Relaxed structures: R-3c TeO3(01-12) on Pnna GeAsSe(001)

2 cells of TeO3(01-12) on 1 of GeAsSe(001), with [2-1-10] along [100]; the film is strained by +4.3% and −1.7% in the plane and +0.6% along its normal. The learned potential PET-MAD placed the film on the substrate, for up to three pairs of terminations. DFT then relaxed up to 6 Å on each side of the interface, with the rest of the substrate held and the rest of the film rigid, and the same atoms of each slab alone.

The interface (16 As, 16 Ge, 72 O, 16 Se and 24 Te atoms), relaxed in r2SCAN+rVV10:
144
Lattice="5.0911 0 0 0 10.1889 0 0 0 57.6" pbc="T T F"
Se 4.739 1.583 6.82
Se 2.9 8.609 6.818
As 2.148 4.232 7.096
As 0.402 5.965 7.095
Ge 3.823 0 8.303
Ge 1.03 2.556 8.494
Ge 1.521 7.64 8.496
Ge 3.821 5.096 8.699
As 2.145 0.879 9.895
As 0.406 9.315 9.9
Se 4.718 3.491 10.174
Se 2.925 6.698 10.174
Se 2.181 3.502 12.797
Se 0.365 6.687 12.797
As 4.691 0.873 13.032
As 2.945 9.316 13.032
Ge 1.273 5.094 14.283
Ge 3.595 2.547 14.459
Ge 4.041 7.642 14.459
Ge 1.273 0 14.634
As 4.691 4.222 15.885
As 2.945 5.967 15.885
Se 2.181 1.592 16.12
Se 0.365 8.597 16.12
Se 4.726 1.592 18.719
Se 2.91 8.597 18.719
As 2.146 4.222 18.954
As 0.4 5.967 18.954
Ge 3.818 0 20.205
Ge 1.05 2.547 20.38
Ge 1.496 7.642 20.38
Ge 3.818 5.094 20.556
As 2.146 0.873 21.807
As 0.4 9.316 21.807
Se 4.726 3.502 22.042
Se 2.91 6.687 22.042
As 4.698 0.977 24.742
Se 2.313 3.833 24.694
As 3.046 9.35 24.811
Se 0.51 6.938 24.975
Ge 1.335 0.143 26.239
Ge 3.655 2.634 26.238
Ge 1.763 5.436 26.389
Ge 3.832 7.652 26.465
As 4.806 4.44 27.655
Se 2.166 1.673 27.782
Se 0.595 8.64 27.868
As 3.193 6.068 28.668
O 0.255 3.855 29.224
O 0.055 9.683 29.199
O 2.939 4.79 30.048
O 4.166 7.27 29.982
O 2.64 9.578 30.326
O 3.405 2.191 30.371
Te 1.565 1.233 30.909
Te 4.27 8.995 30.946
Te 4.283 3.702 30.965
Te 1.238 6.432 31.086
O 4.965 0.392 31.631
O 0.836 2.984 31.559
O 4.886 5.398 31.683
O 0.771 8.158 31.679
O 2.274 0.983 32.674
O 3.444 3.538 32.689
O 2.213 6.072 32.673
O 3.466 8.553 32.662
O 5.066 1.825 34.016
O 0.657 4.363 34.05
O 5.073 6.909 34.03
O 0.652 9.463 34.041
Te 1.588 0.88 34.477
Te 4.125 3.423 34.484
Te 1.59 5.968 34.508
Te 4.124 8.519 34.475
O 2.503 2.495 34.95
O 3.207 5.038 34.952
O 2.503 7.589 34.95
O 3.207 10.133 34.952
O 0.936 0.72 36.279
O 4.78 3.27 36.279
O 0.936 5.815 36.279
O 4.78 8.365 36.279
O 3.209 1.495 37.606
O 2.501 4.04 37.608
O 3.209 6.589 37.606
O 2.501 9.135 37.608
Te 1.583 0.577 38.065
Te 4.129 3.127 38.064
Te 1.583 5.671 38.065
Te 4.129 8.221 38.064
O 0.661 2.207 38.522
O 5.048 4.757 38.521
O 0.661 7.301 38.522
O 5.048 9.851 38.521
O 2.234 0.439 39.849
O 3.482 2.983 39.85
O 2.234 5.533 39.849
O 3.482 8.077 39.85
O 5.046 1.208 41.179
O 0.663 3.757 41.176
O 5.046 6.303 41.179
O 0.663 8.852 41.176
Te 1.584 0.295 41.635
Te 4.129 2.84 41.635
Te 1.584 5.389 41.635
Te 4.129 7.934 41.635
O 2.503 1.925 42.092
O 3.207 4.469 42.093
O 2.503 7.02 42.092
O 3.207 9.563 42.093
O 0.936 0.151 43.42
O 4.78 2.701 43.42
O 0.936 5.245 43.42
O 4.78 7.795 43.42
O 3.209 0.925 44.747
O 2.501 3.471 44.75
O 3.209 6.02 44.747
O 2.501 8.565 44.75
Te 4.13 2.548 45.185
Te 4.13 7.642 45.185
Te 1.587 5.089 45.26
Te 1.587 10.183 45.26
O 0.646 1.616 45.726
O 5.045 4.152 45.735
O 0.646 6.711 45.726
O 5.045 9.247 45.735
O 3.371 2.423 46.947
O 3.371 7.517 46.947
O 2.251 4.962 47.104
O 2.251 10.057 47.104
O 0.004 0.681 48.3
O 0.004 5.776 48.3
O 0.733 3.143 48.36
O 0.733 8.238 48.36
Te 4.14 2.28 48.64
Te 4.14 7.374 48.64
Te 1.614 4.811 48.979
Te 1.614 9.905 48.979
O 3.346 3.854 49.347
O 3.346 8.948 49.347
O 2.678 1.332 49.431
O 2.678 6.426 49.431
O 1.009 4.723 50.667
O 1.009 9.817 50.667

The strained slab of R-3c TeO3(01-12) alone (72 O and 24 Te atoms), relaxed in r2SCAN+rVV10:
96
Lattice="5.0911 0 0 0 10.1889 0 0 0 35.84" pbc="T T F"
O 4.89 3.942 7.131
O 4.888 9.046 7.134
O 3.227 2.251 8.395
O 3.223 7.344 8.399
O 2.57 4.829 8.483
O 2.573 9.922 8.476
Te 4.303 3.866 8.802
Te 4.303 8.959 8.804
Te 1.772 1.301 9.146
Te 1.769 6.396 9.151
O 0.11 0.427 9.423
O 0.108 5.52 9.434
O 0.81 2.882 9.475
O 0.809 7.979 9.484
O 3.688 3.722 10.694
O 3.683 8.817 10.696
O 2.516 1.169 10.841
O 2.518 6.264 10.844
O 0.195 1.991 12.083
O 0.862 4.553 12.074
O 0.194 7.084 12.085
O 0.863 9.648 12.074
Te 4.332 3.599 12.515
Te 4.332 8.693 12.515
Te 1.794 1.047 12.597
Te 1.794 6.141 12.598
O 3.415 0.115 13.026
O 2.712 2.665 13.024
O 3.415 5.209 13.026
O 2.712 7.76 13.024
O 1.145 0.891 14.353
O 4.989 3.441 14.352
O 1.145 5.985 14.353
O 4.989 8.535 14.352
O 3.418 1.665 15.68
O 2.71 4.211 15.682
O 3.418 6.76 15.68
O 2.71 9.305 15.682
Te 1.792 0.748 16.139
Te 4.338 3.297 16.138
Te 1.792 5.842 16.139
Te 4.338 8.392 16.138
O 0.87 2.377 16.596
O 0.166 4.928 16.595
O 0.87 7.471 16.596
O 0.166 10.022 16.595
O 2.443 0.609 17.923
O 3.691 3.153 17.924
O 2.443 5.703 17.923
O 3.691 8.248 17.924
O 0.164 1.379 19.253
O 0.872 3.928 19.25
O 0.164 6.473 19.253
O 0.872 9.022 19.25
Te 1.792 0.465 19.709
Te 4.338 3.01 19.709
Te 1.792 5.56 19.709
Te 4.338 8.104 19.709
O 2.712 2.096 20.166
O 3.415 4.639 20.167
O 2.712 7.19 20.166
O 3.415 9.734 20.167
O 1.145 0.322 21.494
O 4.989 2.872 21.494
O 1.145 5.416 21.494
O 4.989 7.966 21.494
O 3.418 1.096 22.821
O 2.71 3.641 22.824
O 3.418 6.19 22.821
O 2.71 8.736 22.824
Te 1.796 0.165 23.334
Te 4.338 2.719 23.259
Te 1.796 5.259 23.334
Te 4.338 7.813 23.259
O 0.855 1.787 23.8
O 0.163 4.323 23.809
O 0.855 6.881 23.8
O 0.163 9.417 23.809
O 3.58 2.593 25.021
O 3.58 7.688 25.021
O 2.46 0.038 25.178
O 2.46 5.133 25.178
O 0.212 0.852 26.374
O 0.942 3.314 26.434
O 0.212 5.946 26.374
O 0.942 8.408 26.434
Te 4.349 2.45 26.714
Te 4.349 7.545 26.714
Te 1.823 4.981 27.053
Te 1.823 10.075 27.053
O 3.555 4.024 27.421
O 3.555 9.118 27.421
O 2.886 1.502 27.505
O 2.886 6.596 27.505
O 1.218 4.893 28.741
O 1.218 9.987 28.741
